Relaxed structures from a DFT study of the etch step (*CH2)(*O)2SiF + HCl(g) → (*CH2)(*O)SiClF + *OH (HCl breaking the Si-O back bond; CH2 in place of one of the site's O neighbours) on α-cristobalite SiO2(101) with 4.9 single silanols per nm²

They can include metastable forms, forms that only their symmetry keeps from distorting, and reference structures, such as a clean host or a free molecule. Many lattices were held, and may come from another functional. Learned potentials proposed many of the starting structures, and made any amorphous part.

A slab (1 C, 1 Cl, 1 F, 18 H, 62 O and 32 Si atoms), relaxed in r2SCAN+rVV10 with the first 40 atoms held:
115
Lattice="12.8567 0 0 -2.0524 12.6918 0 0 0 22.5" pbc="T T F"
H 7.08 2.814 6
H 3.353 5.987 6
H -0.375 9.16 6
H 8.755 12.333 6
H 1.73 0.184 6.474
H 10.859 3.357 6.474
H 7.132 6.53 6.474
H 3.405 9.703 6.474
O 5.86 1.102 7.332
O 2.133 4.275 7.332
O 11.262 7.448 7.332
O 7.535 10.621 7.332
Si 6.589 2.542 7.355
Si 2.862 5.715 7.355
Si -0.866 8.888 7.355
Si 8.264 12.061 7.355
Si 2.254 0.295 7.843
O 9.267 0.518 7.774
Si 11.383 3.467 7.843
O 5.539 3.691 7.774
Si 7.656 6.64 7.843
O 1.812 6.864 7.774
Si 3.929 9.813 7.843
O 10.941 10.037 7.774
O 0 2.816 7.898
O 9.129 5.989 7.898
O 5.402 9.162 7.898
O 1.675 12.335 7.898
Si 5.232 0.017 8.345
O 2.383 1.84 8.29
Si 1.505 3.19 8.345
O 11.512 5.013 8.29
Si 10.634 6.363 8.345
O 7.785 8.186 8.29
Si 6.907 9.536 8.345
O 4.058 11.358 8.29
O 7.806 2.577 8.414
O 4.078 5.75 8.414
O 0.351 8.923 8.414
O 9.481 12.096 8.414
Si 10.78 11.239 8.848
Si 9.104 1.715 8.859
O 10.408 2.671 8.866
Si 5.377 4.892 8.855
O 6.679 5.848 8.866
Si 1.648 8.064 8.85
O 2.954 9.019 8.867
O -0.772 12.193 8.865
O 5.223 0.632 9.849
O 1.556 3.902 9.784
O 10.645 7.02 9.82
O 6.953 10.154 9.831
O 1.434 7.489 10.344
O 10.583 10.662 10.341
O 8.907 1.126 10.359
O 5.194 4.309 10.354
O 0.221 2.168 11.169
Si 0.908 3.629 11.226
Si 4.572 0.384 11.305
O 9.177 5.424 11.279
Si 10.001 6.817 11.284
O 5.507 8.482 11.273
Si 6.296 9.893 11.272
O 1.769 11.646 11.304
O -0.163 4.779 11.582
O 9.02 8.049 11.636
O 5.25 11.1 11.563
O 3.574 1.587 11.702
Si 9.502 1.382 11.857
Si 5.716 4.487 11.88
Si 1.956 7.648 11.867
Si -1.746 10.879 11.857
O 10.999 0.772 11.975
O 3.43 7.012 12.02
O 9.631 2.977 12.122
O 7.187 3.855 12.08
O -0.305 10.178 12.054
O -1.537 12.444 12.2
Si 12.535 1.13 12.292
O 2.093 3.698 12.319
O 5.819 6.047 12.287
O 2.097 9.208 12.289
O 5.769 0.388 12.427
Si 8.723 4.295 12.351
O 11.191 6.8 12.378
Si 4.959 7.407 12.364
O 7.43 9.958 12.42
Si 1.221 10.565 12.394
Si -0.375 5.899 12.74
Si 5.025 12.165 12.749
Si 3.347 2.794 12.772
O 0.926 6.86 12.834
Si 8.799 9.16 12.802
O 10.035 10.199 12.847
O 4.694 3.684 12.852
C 8.493 0.541 13.173
O -0.148 1.819 13.76
H 7.151 12.633 13.755
H 8.121 1.317 13.855
O 8.859 4.846 13.868
O 5.179 7.99 13.866
O 1.326 11.202 13.882
F 4.594 11.276 14.024
H 0.746 1.784 14.136
O -0.729 5.169 14.149
H 4.869 8.878 14.071
O 2.865 2.223 14.213
H 9.747 5.046 14.193
H 5.638 1.166 14.29
H -0.41 4.267 14.272
O 8.678 8.514 14.275
H 2.15 11.096 14.366
H 7.907 7.969 14.461
H 3.508 1.849 14.829
Cl 5.618 1.38 15.567

A slab (1 C, 1 Cl, 1 F, 18 H, 62 O and 32 Si atoms), relaxed in r2SCAN+rVV10 with the first 40 atoms held:
115
Lattice="12.8567 0 0 -2.0524 12.6918 0 0 0 22.5" pbc="T T F"
H 7.08 2.814 6
H 3.353 5.987 6
H -0.375 9.16 6
H 8.755 12.333 6
H 1.73 0.184 6.474
H 10.859 3.357 6.474
H 7.132 6.53 6.474
H 3.405 9.703 6.474
O 5.86 1.102 7.332
O 2.133 4.275 7.332
O 11.262 7.448 7.332
O 7.535 10.621 7.332
Si 6.589 2.542 7.355
Si 2.862 5.715 7.355
Si -0.866 8.888 7.355
Si 8.264 12.061 7.355
Si 2.254 0.295 7.843
O 9.267 0.518 7.774
Si 11.383 3.467 7.843
O 5.539 3.691 7.774
Si 7.656 6.64 7.843
O 1.812 6.864 7.774
Si 3.929 9.813 7.843
O 10.941 10.037 7.774
O 0 2.816 7.898
O 9.129 5.989 7.898
O 5.402 9.162 7.898
O 1.675 12.335 7.898
Si 5.232 0.017 8.345
O 2.383 1.84 8.29
Si 1.505 3.19 8.345
O 11.512 5.013 8.29
Si 10.634 6.363 8.345
O 7.785 8.186 8.29
Si 6.907 9.536 8.345
O 4.058 11.358 8.29
O 7.806 2.577 8.414
O 4.078 5.75 8.414
O 0.351 8.923 8.414
O 9.481 12.096 8.414
Si 10.78 11.238 8.843
Si 9.099 1.71 8.867
O 10.409 2.659 8.869
Si 5.38 4.891 8.852
O 6.679 5.852 8.865
Si 1.65 8.065 8.853
O 2.952 9.026 8.867
O -0.773 12.195 8.866
O 5.178 0.682 9.804
O 1.606 3.851 9.813
O 10.722 7.04 9.805
O 6.864 10.221 9.815
O 5.237 4.287 10.346
O 10.584 10.648 10.33
O 8.868 1.133 10.387
O 1.487 7.482 10.351
O 0.393 2.042 11.211
O 9.424 5.31 11.216
Si 1.07 3.505 11.289
Si 10.192 6.725 11.293
Si 4.851 0.414 11.358
H 6.926 1.045 11.424
O 5.808 8.432 11.37
Si 6.528 9.877 11.353
O -0.017 10.231 11.635
O 2.292 11.599 11.59
O -0.014 4.613 11.719
O 11.101 0.643 11.766
Si 9.636 1.328 11.832
Si 5.875 4.433 11.832
Si 2.119 7.585 11.84
O 9.161 7.857 11.761
Si -1.531 10.778 11.763
O 3.726 1.438 11.891
O 7.361 3.79 11.905
O 3.625 6.995 11.873
O 6.278 0.748 12.081
O 9.837 2.916 12.079
O 5.534 10.969 12.057
Si 12.605 0.984 12.249
O 7.886 10.002 12.208
O -1.438 12.321 12.236
Si 8.887 4.21 12.27
O 5.997 5.978 12.271
O 11.427 6.729 12.333
O 2.236 9.117 12.348
O 2.275 3.557 12.365
Si 5.134 7.335 12.358
Si 1.394 10.501 12.377
O 4.902 3.63 12.843
Si -0.176 5.821 12.785
O 1.167 6.725 12.827
Si 9.081 9.09 12.806
O 10.469 9.92 12.825
Si 3.564 2.725 12.865
C 8.738 0.685 13.325
Si 5.772 11.791 13.439
H 8.044 1.475 13.633
O -0.259 1.632 13.748
O 8.918 4.753 13.795
O 5.239 7.837 13.9
O 1.027 10.969 13.882
H 9.526 0.653 14.092
H 9.771 4.986 14.18
O -0.566 5.223 14.245
H 4.742 8.613 14.175
H 0.471 1.365 14.317
O 8.805 8.617 14.321
O 3.23 2.27 14.388
F 6.591 10.829 14.421
H -0.202 4.362 14.471
H 1.757 11.222 14.453
H 7.91 8.353 14.553
Cl 4.044 11.912 14.594
H 3.973 2.086 14.968

A slab (1 C, 1 Cl, 1 F, 18 H, 62 O and 32 Si atoms), relaxed in r2SCAN+rVV10 with the first 40 atoms held:
115
Lattice="12.8567 0 0 -2.0524 12.6918 0 0 0 22.5" pbc="T T F"
H 7.08 2.814 6
H 3.353 5.987 6
H -0.375 9.16 6
H 8.755 12.333 6
H 1.73 0.184 6.474
H 10.859 3.357 6.474
H 7.132 6.53 6.474
H 3.405 9.703 6.474
O 5.86 1.102 7.332
O 2.133 4.275 7.332
O 11.262 7.448 7.332
O 7.535 10.621 7.332
Si 6.589 2.542 7.355
Si 2.862 5.715 7.355
Si -0.866 8.888 7.355
Si 8.264 12.061 7.355
Si 2.254 0.295 7.843
O 9.267 0.518 7.774
Si 11.383 3.467 7.843
O 5.539 3.691 7.774
Si 7.656 6.64 7.843
O 1.812 6.864 7.774
Si 3.929 9.813 7.843
O 10.941 10.037 7.774
O 0 2.816 7.898
O 9.129 5.989 7.898
O 5.402 9.162 7.898
O 1.675 12.335 7.898
Si 5.232 0.017 8.345
O 2.383 1.84 8.29
Si 1.505 3.19 8.345
O 11.512 5.013 8.29
Si 10.634 6.363 8.345
O 7.785 8.186 8.29
Si 6.907 9.536 8.345
O 4.058 11.358 8.29
O 7.806 2.577 8.414
O 4.078 5.75 8.414
O 0.351 8.923 8.414
O 9.481 12.096 8.414
Si 1.644 8.063 8.849
Si 10.781 11.24 8.849
Si 9.102 1.716 8.865
O 10.409 2.67 8.866
Si 5.378 4.892 8.858
O 6.68 5.849 8.865
O 2.954 9.013 8.869
O -0.772 12.194 8.866
O 5.253 0.653 9.824
O 1.568 3.869 9.805
O 10.696 7.031 9.807
O 6.906 10.123 9.857
O 1.379 7.485 10.332
O 10.583 10.672 10.348
O 8.901 1.162 10.379
O 5.204 4.323 10.363
O 0.205 2.143 11.183
Si 0.923 3.591 11.249
O 9.182 5.393 11.169
Si 10.017 6.776 11.236
O 1.784 11.623 11.221
Si 4.581 0.37 11.257
Si 6.292 9.884 11.331
O 5.527 8.465 11.389
O 3.541 1.557 11.599
O -0.143 4.75 11.6
O 9.021 8.001 11.571
O 5.277 11.096 11.679
Si 1.928 7.633 11.846
Si 9.467 1.408 11.891
Si 5.688 4.494 11.903
O 3.389 6.963 11.927
Si -1.742 10.875 11.864
O 10.96 0.784 12.013
O 7.183 3.909 12.115
O -0.289 10.208 12.057
O 9.62 3.004 12.18
Si 12.5 1.129 12.318
Si 8.724 4.339 12.317
O 2.085 9.191 12.259
Si 1.255 10.571 12.345
O -1.584 12.434 12.253
O 5.744 0.403 12.381
O 2.086 3.626 12.374
O 5.76 6.042 12.355
O 11.165 6.75 12.372
Si 4.867 7.394 12.423
O 7.479 9.93 12.44
Si 3.362 2.699 12.739
Si -0.38 5.876 12.741
Si 8.832 9.097 12.74
O 4.679 3.63 12.832
O 0.899 6.861 12.833
O 10.064 10.129 12.842
Si 4.977 12.211 12.812
C 8.44 0.606 13.21
H 9.14 0.033 13.832
O -0.176 1.833 13.78
O 8.947 5.05 13.773
O 1.434 11.264 13.811
H 8.039 1.401 13.852
O 4.711 7.976 13.911
H 0.72 1.789 14.148
H 9.855 5.011 14.115
F 4.501 11.426 14.124
O 2.972 1.987 14.153
O -0.76 5.153 14.151
H 8.703 7.346 14.157
O 8.68 8.315 14.173
H 3.324 1.103 14.311
H -0.412 4.265 14.296
H 2.249 11.047 14.278
H 5.374 8.457 14.425
H 7.618 8.963 15.312
Cl 6.638 9.52 15.995

A slab (1 C, 1 Cl, 1 F, 18 H, 62 O and 32 Si atoms), relaxed in r2SCAN+rVV10 with the first 40 atoms held:
115
Lattice="12.8567 0 0 -2.0524 12.6918 0 0 0 22.5" pbc="T T F"
H 7.08 2.814 6
H 3.353 5.987 6
H -0.375 9.16 6
H 8.755 12.333 6
H 1.73 0.184 6.474
H 10.859 3.357 6.474
H 7.132 6.53 6.474
H 3.405 9.703 6.474
O 5.86 1.102 7.332
O 2.133 4.275 7.332
O 11.262 7.448 7.332
O 7.535 10.621 7.332
Si 6.589 2.542 7.355
Si 2.862 5.715 7.355
Si -0.866 8.888 7.355
Si 8.264 12.061 7.355
Si 2.254 0.295 7.843
O 9.267 0.518 7.774
Si 11.383 3.467 7.843
O 5.539 3.691 7.774
Si 7.656 6.64 7.843
O 1.812 6.864 7.774
Si 3.929 9.813 7.843
O 10.941 10.037 7.774
O 0 2.816 7.898
O 9.129 5.989 7.898
O 5.402 9.162 7.898
O 1.675 12.335 7.898
Si 5.232 0.017 8.345
O 2.383 1.84 8.29
Si 1.505 3.19 8.345
O 11.512 5.013 8.29
Si 10.634 6.363 8.345
O 7.785 8.186 8.29
Si 6.907 9.536 8.345
O 4.058 11.358 8.29
O 7.806 2.577 8.414
O 4.078 5.75 8.414
O 0.351 8.923 8.414
O 9.481 12.096 8.414
Si 1.648 8.064 8.849
Si 10.778 11.239 8.844
Si 9.105 1.714 8.862
O 10.408 2.671 8.865
Si 5.378 4.892 8.855
O 6.68 5.849 8.865
O 2.952 9.021 8.868
O -0.77 12.189 8.867
O 1.563 3.892 9.791
O 10.655 7.03 9.815
O 6.956 10.158 9.829
O 5.215 0.615 9.852
O 1.433 7.482 10.34
O 10.556 10.661 10.333
O 8.921 1.132 10.366
O 5.198 4.317 10.356
O 0.244 2.15 11.181
Si 0.928 3.614 11.238
Si 4.593 0.401 11.325
O 9.187 5.428 11.257
Si 10.009 6.818 11.276
O 5.487 8.517 11.274
Si 6.296 9.92 11.274
O 1.752 11.677 11.379
O -0.152 4.759 11.591
O 9.026 8.046 11.634
O 5.282 11.146 11.565
O 3.6 1.617 11.692
Si 11.089 10.863 11.843
Si 9.508 1.396 11.867
Si 5.727 4.512 11.878
Si 1.955 7.638 11.863
O 11.005 0.777 11.995
O 3.434 7.02 12.021
O -0.331 10.133 12.012
O 9.649 2.994 12.112
O 7.198 3.877 12.072
O -1.537 12.421 12.205
Si 12.546 1.118 12.302
O 2.103 3.69 12.341
Si 8.734 4.307 12.338
O 5.832 6.077 12.269
O 2.071 9.201 12.287
O 5.777 0.386 12.431
O 11.2 6.792 12.371
Si 4.961 7.43 12.363
O 7.435 9.956 12.418
Si 1.184 10.545 12.373
Si -0.372 5.887 12.738
Si 3.38 2.804 12.784
O 0.928 6.851 12.834
Si 8.793 9.15 12.804
Si 5.035 12.192 12.774
O 4.703 3.728 12.857
O 10.036 10.185 12.856
C 8.489 0.59 13.19
H 9.193 0.021 13.809
H 8.08 1.381 13.834
O -0.12 1.796 13.774
O 8.875 4.868 13.852
O 5.176 8.007 13.866
O 1.279 11.164 13.895
F 4.668 11.264 14.032
H 0.786 1.797 14.123
H 4.876 8.899 14.071
O 2.926 2.219 14.226
H 9.766 5.052 14.179
O -0.731 5.173 14.154
H -0.398 4.279 14.297
O 8.676 8.501 14.275
H 7.904 7.956 14.462
H 0.797 10.677 14.572
H 3.553 1.736 14.787
H 2.342 12.196 14.97
Cl 4.8 0.307 15.917

A slab (1 C, 1 Cl, 1 F, 18 H, 62 O and 32 Si atoms), relaxed in r2SCAN+rVV10 with the first 40 atoms held:
115
Lattice="12.8567 0 0 -2.0524 12.6918 0 0 0 22.5" pbc="T T F"
H 7.08 2.814 6
H 3.353 5.987 6
H -0.375 9.16 6
H 8.755 12.333 6
H 1.73 0.184 6.474
H 10.859 3.357 6.474
H 7.132 6.53 6.474
H 3.405 9.703 6.474
O 5.86 1.102 7.332
O 2.133 4.275 7.332
O 11.262 7.448 7.332
O 7.535 10.621 7.332
Si 6.589 2.542 7.355
Si 2.862 5.715 7.355
Si -0.866 8.888 7.355
Si 8.264 12.061 7.355
Si 2.254 0.295 7.843
O 9.267 0.518 7.774
Si 11.383 3.467 7.843
O 5.539 3.691 7.774
Si 7.656 6.64 7.843
O 1.812 6.864 7.774
Si 3.929 9.813 7.843
O 10.941 10.037 7.774
O 0 2.816 7.898
O 9.129 5.989 7.898
O 5.402 9.162 7.898
O 1.675 12.335 7.898
Si 5.232 0.017 8.345
O 2.383 1.84 8.29
Si 1.505 3.19 8.345
O 11.512 5.013 8.29
Si 10.634 6.363 8.345
O 7.785 8.186 8.29
Si 6.907 9.536 8.345
O 4.058 11.358 8.29
O 7.806 2.577 8.414
O 4.078 5.75 8.414
O 0.351 8.923 8.414
O 9.481 12.096 8.414
Si 9.101 1.716 8.86
O 10.408 2.67 8.865
Si 5.378 4.891 8.854
O 6.679 5.85 8.864
Si 1.649 8.063 8.853
O 2.954 9.019 8.867
Si 10.779 11.241 8.852
O -0.771 12.191 8.867
O 5.243 0.645 9.829
O 1.569 3.871 9.804
O 10.683 7.027 9.812
O 6.901 10.162 9.836
O 5.206 4.298 10.349
O 1.434 7.487 10.347
O 8.888 1.148 10.363
O 10.571 10.695 10.363
O 0.191 2.155 11.176
Si 0.915 3.602 11.246
O 9.145 5.438 11.207
Si 10.003 6.807 11.25
O 1.724 11.658 11.236
Si 4.553 0.389 11.259
O 5.507 8.494 11.317
Si 6.257 9.926 11.295
O 3.535 1.597 11.587
O -0.148 4.771 11.581
O 9.037 8.058 11.574
O 5.23 11.126 11.641
Si 9.453 1.416 11.87
Si 5.696 4.493 11.883
Si 1.933 7.665 11.879
Si 11.08 10.902 11.885
O 10.944 0.788 11.994
O 9.627 3.016 12.118
O 7.181 3.895 12.12
O 3.404 7.039 12.067
O -0.332 10.227 12.1
Si 12.472 1.16 12.321
Si 8.721 4.336 12.324
O 5.79 6.056 12.267
O 2.05 9.23 12.276
O -1.617 12.455 12.301
O 5.705 0.408 12.395
O 2.071 3.646 12.377
O 11.156 6.767 12.382
Si 4.935 7.422 12.402
O 7.44 9.993 12.401
Si 1.214 10.605 12.367
Si 3.356 2.729 12.738
Si -0.387 5.886 12.735
O 4.667 3.673 12.827
O 0.887 6.878 12.835
Si 8.759 9.129 12.751
Si 4.958 12.23 12.797
O 10.013 10.165 12.875
C 8.414 0.637 13.186
H 9.112 0.083 13.827
H 8.001 1.439 13.812
O -0.218 1.917 13.758
O 8.957 4.971 13.807
O 1.403 11.295 13.832
O 5.019 8.028 13.898
H 9.871 4.942 14.128
O -0.752 5.139 14.136
F 4.523 11.429 14.112
H 0.622 1.775 14.215
O 2.994 2.011 14.154
H -0.432 4.233 14.24
O 8.451 8.394 14.163
H 3.351 1.128 14.304
H 8.806 7.511 14.313
H 5.889 8.21 14.273
H 2.214 11.067 14.302
H 9.661 11.172 14.56
Cl 9.161 11.895 15.505

A slab (1 C, 1 Cl, 1 F, 18 H, 62 O and 32 Si atoms), relaxed in r2SCAN+rVV10 with the first 40 atoms held:
115
Lattice="12.8567 0 0 -2.0524 12.6918 0 0 0 22.5" pbc="T T F"
H 7.08 2.814 6
H 3.353 5.987 6
H -0.375 9.16 6
H 8.755 12.333 6
H 1.73 0.184 6.474
H 10.859 3.357 6.474
H 7.132 6.53 6.474
H 3.405 9.703 6.474
O 5.86 1.102 7.332
O 2.133 4.275 7.332
O 11.262 7.448 7.332
O 7.535 10.621 7.332
Si 6.589 2.542 7.355
Si 2.862 5.715 7.355
Si -0.866 8.888 7.355
Si 8.264 12.061 7.355
Si 2.254 0.295 7.843
O 9.267 0.518 7.774
Si 11.383 3.467 7.843
O 5.539 3.691 7.774
Si 7.656 6.64 7.843
O 1.812 6.864 7.774
Si 3.929 9.813 7.843
O 10.941 10.037 7.774
O 0 2.816 7.898
O 9.129 5.989 7.898
O 5.402 9.162 7.898
O 1.675 12.335 7.898
Si 5.232 0.017 8.345
O 2.383 1.84 8.29
Si 1.505 3.19 8.345
O 11.512 5.013 8.29
Si 10.634 6.363 8.345
O 7.785 8.186 8.29
Si 6.907 9.536 8.345
O 4.058 11.358 8.29
O 7.806 2.577 8.414
O 4.078 5.75 8.414
O 0.351 8.923 8.414
O 9.481 12.096 8.414
Si 1.648 8.064 8.849
Si 10.781 11.239 8.849
Si 9.103 1.714 8.861
O 10.407 2.67 8.866
Si 5.377 4.893 8.85
O 6.68 5.848 8.868
O 2.954 9.018 8.867
O -0.773 12.194 8.865
O 5.234 0.646 9.834
O 1.567 3.888 9.795
O 10.651 7.021 9.819
O 6.934 10.161 9.832
O 1.433 7.482 10.34
O 10.59 10.662 10.344
O 8.903 1.129 10.361
O 5.193 4.309 10.352
O 0.233 2.164 11.19
Si 0.932 3.618 11.244
Si 4.586 0.387 11.286
O 9.198 5.415 11.278
Si 10.015 6.812 11.285
O 5.517 8.484 11.282
Si 6.297 9.904 11.286
O 1.776 11.65 11.279
O -0.131 4.773 11.606
O 9.028 8.036 11.64
O 5.251 11.094 11.622
O 3.577 1.596 11.653
Si 9.5 1.373 11.861
Si 5.733 4.493 11.865
Si 1.965 7.651 11.859
Si -1.734 10.871 11.859
O 11 0.763 11.959
O 3.437 7.006 12.01
O 9.64 2.969 12.13
O 7.199 3.86 12.078
O -0.288 10.179 12.053
O -1.534 12.437 12.211
Si 12.531 1.118 12.297
O 2.116 3.675 12.347
O 5.823 6.046 12.289
O 2.117 9.212 12.262
O 5.769 0.407 12.395
Si 8.739 4.29 12.351
O 11.207 6.795 12.375
Si 4.961 7.409 12.364
O 7.451 9.957 12.414
Si 1.241 10.571 12.375
Si 3.377 2.762 12.761
Si -0.356 5.904 12.75
O 0.939 6.873 12.838
Si 8.811 9.152 12.802
O 10.055 10.18 12.849
Si 5.003 12.197 12.779
O 4.729 3.669 12.856
C 8.501 0.538 13.183
H 7.158 12.603 13.738
O -0.171 1.799 13.773
H 8.155 1.307 13.887
O 8.857 4.843 13.869
O 5.172 7.978 13.872
O 1.362 11.199 13.867
H 4.829 8.849 14.093
F 4.542 11.344 14.069
H 0.701 1.71 14.183
O 2.971 2.16 14.212
H 9.738 5.05 14.206
O -0.712 5.187 14.165
H -0.388 4.289 14.3
O 8.685 8.507 14.276
H 2.236 11.199 14.272
H 5.747 2.978 14.448
H 7.905 7.975 14.465
H 3.645 1.721 14.745
Cl 6.009 2.228 15.47

A slab (1 C, 1 Cl, 1 F, 18 H, 62 O and 32 Si atoms), relaxed in r2SCAN+rVV10 with the first 40 atoms held:
115
Lattice="12.8567 0 0 -2.0524 12.6918 0 0 0 22.5" pbc="T T F"
H 7.08 2.814 6
H 3.353 5.987 6
H -0.375 9.16 6
H 8.755 12.333 6
H 1.73 0.184 6.474
H 10.859 3.357 6.474
H 7.132 6.53 6.474
H 3.405 9.703 6.474
O 5.86 1.102 7.332
O 2.133 4.275 7.332
O 11.262 7.448 7.332
O 7.535 10.621 7.332
Si 6.589 2.542 7.355
Si 2.862 5.715 7.355
Si -0.866 8.888 7.355
Si 8.264 12.061 7.355
Si 2.254 0.295 7.843
O 9.267 0.518 7.774
Si 11.383 3.467 7.843
O 5.539 3.691 7.774
Si 7.656 6.64 7.843
O 1.812 6.864 7.774
Si 3.929 9.813 7.843
O 10.941 10.037 7.774
O 0 2.816 7.898
O 9.129 5.989 7.898
O 5.402 9.162 7.898
O 1.675 12.335 7.898
Si 5.232 0.017 8.345
O 2.383 1.84 8.29
Si 1.505 3.19 8.345
O 11.512 5.013 8.29
Si 10.634 6.363 8.345
O 7.785 8.186 8.29
Si 6.907 9.536 8.345
O 4.058 11.358 8.29
O 7.806 2.577 8.414
O 4.078 5.75 8.414
O 0.351 8.923 8.414
O 9.481 12.096 8.414
Si 9.1 1.715 8.86
O 10.407 2.666 8.868
Si 5.378 4.891 8.855
O 6.679 5.848 8.863
Si 1.65 8.065 8.857
O 2.954 9.023 8.864
Si 10.778 11.239 8.85
O -0.771 12.189 8.865
O 5.288 0.615 9.849
O 1.559 3.897 9.791
O 10.654 7.029 9.814
O 6.946 10.147 9.832
O 5.196 4.294 10.346
O 10.554 10.681 10.347
O 8.862 1.129 10.361
O 1.452 7.512 10.362
H 5.229 11.839 10.831
O 0.18 2.197 11.166
Si 0.889 3.649 11.23
O 9.088 5.47 11.219
Si 9.954 6.837 11.25
Si 4.558 0.445 11.279
O 5.498 8.487 11.331
Si 6.231 9.923 11.264
O 1.772 11.7 11.311
O 3.492 1.642 11.509
O 5.145 11.114 11.463
O -0.175 4.817 11.557
O 8.993 8.09 11.577
Si 9.449 1.44 11.858
Si 5.665 4.49 11.888
Si 1.918 7.704 11.906
Si 11.058 10.909 11.868
O 10.945 0.83 11.968
O 9.593 3.039 12.086
O 7.147 3.888 12.131
O 3.384 7.077 12.131
O -0.342 10.247 12.058
O -1.613 12.475 12.225
Si 12.478 1.174 12.293
Si 8.682 4.353 12.326
O 5.756 6.05 12.273
O 2.024 9.264 12.318
O 5.68 0.614 12.428
O 2.04 3.694 12.366
O 11.111 6.792 12.381
Si 4.93 7.43 12.431
O 7.385 10.03 12.4
Si 1.184 10.639 12.398
Si 3.308 2.742 12.697
Si -0.423 5.922 12.722
Si 8.723 9.183 12.747
O 4.625 3.67 12.818
O 0.849 6.913 12.834
O 9.983 10.197 12.848
H 6.78 12.233 13.136
C 8.529 0.592 13.212
Si 6.75 0.583 13.622
O -0.205 1.874 13.757
O 8.933 4.962 13.814
O 5.076 8.034 13.923
O 1.258 11.336 13.869
H 9.023 0.966 14.124
H 0.693 1.831 14.122
O 2.9 1.984 14.081
H 9.854 4.954 14.119
O -0.792 5.165 14.118
H 3.218 1.084 14.225
O 8.389 8.447 14.156
H -0.424 4.283 14.254
H 8.805 7.599 14.344
H 5.967 8.209 14.251
H 2.089 11.224 14.351
F 6.416 1.823 14.552
Cl 4.329 11.618 14.797

A slab (1 C, 1 Cl, 1 F, 18 H, 62 O and 32 Si atoms), relaxed in r2SCAN+rVV10 with the first 40 atoms held:
115
Lattice="12.8567 0 0 -2.0524 12.6918 0 0 0 22.5" pbc="T T F"
H 7.08 2.814 6
H 3.353 5.987 6
H -0.375 9.16 6
H 8.755 12.333 6
H 1.73 0.184 6.474
H 10.859 3.357 6.474
H 7.132 6.53 6.474
H 3.405 9.703 6.474
O 5.86 1.102 7.332
O 2.133 4.275 7.332
O 11.262 7.448 7.332
O 7.535 10.621 7.332
Si 6.589 2.542 7.355
Si 2.862 5.715 7.355
Si -0.866 8.888 7.355
Si 8.264 12.061 7.355
Si 2.254 0.295 7.843
O 9.267 0.518 7.774
Si 11.383 3.467 7.843
O 5.539 3.691 7.774
Si 7.656 6.64 7.843
O 1.812 6.864 7.774
Si 3.929 9.813 7.843
O 10.941 10.037 7.774
O 0 2.816 7.898
O 9.129 5.989 7.898
O 5.402 9.162 7.898
O 1.675 12.335 7.898
Si 5.232 0.017 8.345
O 2.383 1.84 8.29
Si 1.505 3.19 8.345
O 11.512 5.013 8.29
Si 10.634 6.363 8.345
O 7.785 8.186 8.29
Si 6.907 9.536 8.345
O 4.058 11.358 8.29
O 7.806 2.577 8.414
O 4.078 5.75 8.414
O 0.351 8.923 8.414
O 9.481 12.096 8.414
Si 10.779 11.24 8.848
Si 9.099 1.714 8.86
O 10.407 2.664 8.868
Si 5.376 4.891 8.856
O 6.678 5.848 8.865
Si 1.649 8.067 8.856
O 2.955 9.022 8.865
O -0.769 12.189 8.864
O 5.297 0.616 9.847
O 1.57 3.899 9.79
O 10.634 7.019 9.82
O 6.96 10.141 9.833
O 5.182 4.302 10.349
O 10.56 10.682 10.343
O 8.863 1.113 10.356
O 1.44 7.53 10.365
H 5.242 11.81 10.828
O 0.189 2.194 11.148
Si 0.902 3.643 11.228
Si 4.576 0.423 11.277
O 9.1 5.471 11.275
Si 9.965 6.839 11.279
O 5.499 8.481 11.325
Si 6.265 9.905 11.27
O 1.812 11.666 11.298
O 3.5 1.606 11.519
O 5.182 11.102 11.482
O -0.156 4.81 11.561
O 9.01 8.095 11.616
Si 9.463 1.425 11.848
O 10.961 0.814 11.944
Si 5.665 4.467 11.89
Si 1.923 7.694 11.905
Si 11.08 10.916 11.857
O -0.321 10.242 12.028
O 9.597 3.023 12.069
O 7.146 3.854 12.096
O 3.395 7.064 12.086
O -1.579 12.483 12.206
Si 12.491 1.169 12.274
Si 8.675 4.326 12.343
O 5.753 6.023 12.307
O 5.704 0.584 12.423
O 2.056 3.67 12.361
O 11.148 6.791 12.379
Si 4.939 7.408 12.41
O 2.042 9.25 12.357
O 7.398 9.991 12.42
Si 1.199 10.629 12.391
Si 3.314 2.712 12.702
Si -0.403 5.908 12.734
O 4.634 3.636 12.821
O 0.875 6.896 12.843
Si 8.769 9.193 12.794
O 10.011 10.228 12.848
C 8.56 0.571 13.214
H 6.845 12.221 13.154
Si 6.779 0.513 13.606
O -0.21 1.874 13.739
O 8.836 4.856 13.862
O 5.204 7.963 13.915
O 1.251 11.358 13.85
H 9.034 0.976 14.123
H 0.682 1.831 14.12
O 2.907 1.951 14.085
O -0.748 5.148 14.128
H 4.908 8.852 14.136
H 3.172 1.028 14.19
H -0.468 4.228 14.214
H 9.724 5.072 14.175
O 8.648 8.529 14.259
H 2.058 11.225 14.365
H 7.853 8.021 14.454
F 6.414 1.682 14.611
Cl 4.366 11.481 14.722
